Relaxed surfaces of Fe5Pd7 (P4/mmm)

Miller indices refer to the conventional cell with roughly a = 3.9 Å, c = 11.3 Å. A slab's termination, or an adsorbate's site, needn't be the most stable one. Unless it was free, the lattice is the bulk crystal's, which may come from another functional.

A (001) slab (5 Fe and 7 Pd atoms, net moment 18.6 μB), relaxed in r2SCAN with the first 4 atoms held:
12
Lattice="3.839 0 0 0 3.839 0 0 0 23.6547" pbc="T T F"
Fe 1.92 1.92 10.947
Fe 0 0 10.95
Pd 1.92 0 12.811
Pd 0 1.92 12.811
Pd 1.92 1.92 7.108
Fe 0 0 7.24
Pd 1.92 0 9.089
Pd 0 1.92 9.089
Fe 0 0 14.687
Fe 1.92 1.92 14.689
Pd 1.92 0 16.465
Pd 0 1.92 16.465

A (113) slab (25 Fe and 35 Pd atoms, net moment 93.2 μB), relaxed in r2SCAN:
60
Lattice="5.4292 0 0 2.7146 13.9629 0 0 0 23.1901" pbc="T T F"
Pd 1.369 6.827 7.141
Pd 4.061 6.827 7.141
Pd 1.358 2.255 7.172
Pd 4.071 2.255 7.172
Pd 2.715 9.196 7.184
Pd 4.073 11.632 7.187
Pd 6.785 11.632 7.187
Fe 2.715 4.524 7.265
Fe 5.429 4.519 7.274
Fe 5.429 9.214 7.345
Fe 2.715 13.857 7.321
Fe 5.429 13.855 7.335
Fe 2.715 2.973 9.307
Fe 5.429 2.979 9.312
Fe 2.715 7.651 9.316
Fe 2.715 12.339 9.339
Fe 5.429 12.33 9.321
Pd 1.356 0.683 9.421
Pd 4.073 0.683 9.421
Pd 1.358 5.258 9.361
Pd 4.071 5.258 9.361
Pd 5.429 7.639 9.394
Pd 4.066 10.049 9.45
Pd 6.793 10.049 9.45
Pd 1.359 3.652 11.536
Pd 4.07 3.652 11.536
Fe 2.715 1.378 11.575
Fe 5.429 1.381 11.592
Pd 2.715 6.047 11.595
Fe 5.429 6.047 11.595
Fe 2.715 10.715 11.615
Fe 5.429 10.712 11.598
Pd 4.072 13.028 11.595
Pd 6.787 13.028 11.595
Pd 4.07 8.441 11.654
Pd 6.789 8.441 11.654
Pd 1.364 2.044 13.741
Pd 4.066 2.044 13.741
Pd 5.429 4.454 13.796
Pd 1.358 6.835 13.83
Pd 4.071 6.835 13.83
Pd 4.073 11.41 13.769
Pd 6.785 11.41 13.769
Fe 2.715 4.442 13.874
Fe 2.715 9.12 13.883
Fe 5.429 9.114 13.878
Fe 2.715 13.726 13.869
Fe 5.429 13.717 13.851
Fe 5.429 2.879 15.845
Fe 2.715 7.569 15.925
Fe 5.429 7.574 15.917
Fe 2.715 12.201 15.855
Fe 5.429 12.199 15.869
Pd 1.356 0.461 16.003
Pd 4.073 0.461 16.003
Pd 2.715 2.897 16.006
Pd 1.369 5.266 16.049
Pd 4.061 5.266 16.049
Pd 4.071 9.838 16.018
Pd 6.787 9.838 16.018

A (112) slab (25 Fe and 35 Pd atoms, net moment 93.1 μB), relaxed in r2SCAN with the first 24 atoms held:
60
Lattice="5.4292 0 0 0 12.5745 0 0 0 26.094" pbc="T T F"
Fe 0 5.624 10.768
Fe 2.715 5.622 10.767
Pd 1.357 3.357 11.188
Pd 4.072 3.357 11.188
Fe 0 1.092 11.608
Fe 2.715 1.09 11.607
Pd 1.357 11.419 12.037
Pd 4.072 11.419 12.037
Pd 0 9.058 12.412
Fe 2.715 9.058 12.412
Pd 1.357 6.698 12.787
Pd 4.072 6.698 12.787
Fe 0 4.45 13.215
Fe 2.715 4.452 13.217
Pd 1.357 2.185 13.636
Pd 4.072 2.185 13.636
Fe 0 12.493 14.056
Fe 2.715 12.495 14.057
Pd 1.357 10.247 14.486
Pd 4.072 10.247 14.486
Fe 0 7.886 14.86
Pd 2.715 7.886 14.86
Pd 1.357 5.526 15.235
Pd 4.072 5.526 15.235
Pd 1.369 1.221 7.23
Pd 4.061 1.221 7.23
Pd 0 11.379 7.531
Fe 2.715 11.455 7.687
Pd 1.345 9.032 7.892
Pd 4.085 9.032 7.892
Fe 0 6.795 8.433
Fe 2.715 6.797 8.451
Pd 1.357 4.566 8.727
Pd 4.072 4.566 8.727
Fe 0 2.263 9.196
Fe 2.715 2.263 9.173
Pd 1.349 0.025 9.616
Pd 4.08 0.025 9.616
Fe 0 10.219 9.88
Pd 2.715 10.221 9.964
Pd 1.356 7.878 10.362
Pd 4.073 7.878 10.362
Fe 0 3.29 15.716
Fe 2.715 3.293 15.733
Pd 1.356 0.998 16.05
Pd 4.073 0.998 16.05
Fe 0 11.311 16.536
Fe 2.715 11.321 16.533
Pd 1.366 9.009 16.997
Pd 4.063 9.009 16.997
Fe 2.715 6.689 17.178
Pd 0 6.712 17.308
Pd 1.36 4.349 17.728
Pd 4.069 4.349 17.728
Fe 0 2.158 17.971
Fe 2.715 2.154 17.967
Pd 1.355 12.47 18.522
Pd 4.074 12.47 18.522
Fe 0 10.26 18.738
Fe 2.715 10.281 18.734

A (100) slab (15 Fe and 21 Pd atoms, net moment 56.5 μB), relaxed in r2SCAN with the first 12 atoms held:
36
Lattice="3.839 0 0 0 11.342 0 0 0 23.8776" pbc="T T F"
Fe 0 0 10.979
Pd 1.92 1.967 10.979
Fe 0 3.81 10.979
Pd 1.92 5.671 10.979
Fe 0 7.532 10.979
Pd 1.92 9.375 10.979
Pd 1.92 0 12.899
Pd 0 1.967 12.899
Fe 1.92 3.807 12.899
Pd 0 5.671 12.899
Fe 1.92 7.535 12.899
Pd 0 9.375 12.899
Pd 1.92 1.97 7.102
Pd 1.92 5.671 7.115
Pd 1.92 9.372 7.102
Fe 0 0 7.287
Fe 0 3.792 7.282
Fe 0 7.55 7.282
Pd 1.92 0 9.017
Pd 0 1.957 9.046
Fe 1.92 3.818 9.04
Fe 1.92 7.524 9.04
Pd 0 9.385 9.046
Pd 0 5.671 9.05
Pd 1.92 1.94 14.827
Fe 0 3.801 14.814
Pd 1.92 5.671 14.811
Fe 0 7.541 14.814
Pd 1.92 9.402 14.827
Fe 0 0 14.965
Fe 1.92 3.798 16.557
Fe 1.92 7.544 16.557
Pd 1.92 0 16.747
Pd 0 5.671 16.75
Pd 0 2.077 16.765
Pd 0 9.265 16.765

A (111) slab (20 Fe and 28 Pd atoms, net moment 75.1 μB), relaxed in r2SCAN:
48
Lattice="5.4292 0 0 2.7146 11.6624 0 0 0 23.9738" pbc="T T F"
Pd 1.373 1.632 7.225
Pd 4.056 1.632 7.225
Fe 2.715 7.291 7.339
Fe 5.429 7.272 7.344
Pd 1.36 5.168 7.966
Pd 4.069 5.168 7.966
Pd 2.715 11.088 8.082
Fe 5.429 11.159 8.205
Pd 4.081 8.875 8.785
Pd 6.778 8.875 8.785
Fe 2.715 3.065 8.853
Fe 5.429 3.071 8.868
Fe 2.715 6.674 9.699
Fe 5.429 6.661 9.693
Pd 1.352 1.048 9.886
Pd 4.077 1.048 9.886
Pd 1.36 4.493 10.634
Pd 4.07 4.493 10.634
Fe 2.715 10.441 10.635
Pd 5.429 10.416 10.688
Pd 4.071 8.167 11.458
Pd 6.788 8.167 11.458
Fe 2.715 2.437 11.659
Fe 5.429 2.448 11.682
Fe 2.715 6.066 12.315
Fe 5.429 6.055 12.292
Pd 1.358 0.336 12.515
Pd 4.071 0.336 12.515
Pd 1.36 4.01 13.34
Pd 4.07 4.01 13.34
Pd 2.715 9.749 13.286
Fe 5.429 9.725 13.339
Pd 4.077 7.455 14.088
Pd 6.781 7.455 14.088
Fe 2.715 1.829 14.275
Fe 5.429 1.842 14.281
Fe 2.715 5.438 15.121
Fe 5.429 5.432 15.106
Pd 4.063 11.291 15.189
Pd 6.795 11.291 15.189
Fe 2.715 9.007 15.769
Pd 5.429 9.078 15.892
Pd 1.36 3.335 16.008
Pd 4.069 3.335 16.008
Fe 2.715 1.212 16.635
Fe 5.429 1.231 16.63
Pd 4.056 6.871 16.749
Pd 6.803 6.871 16.749
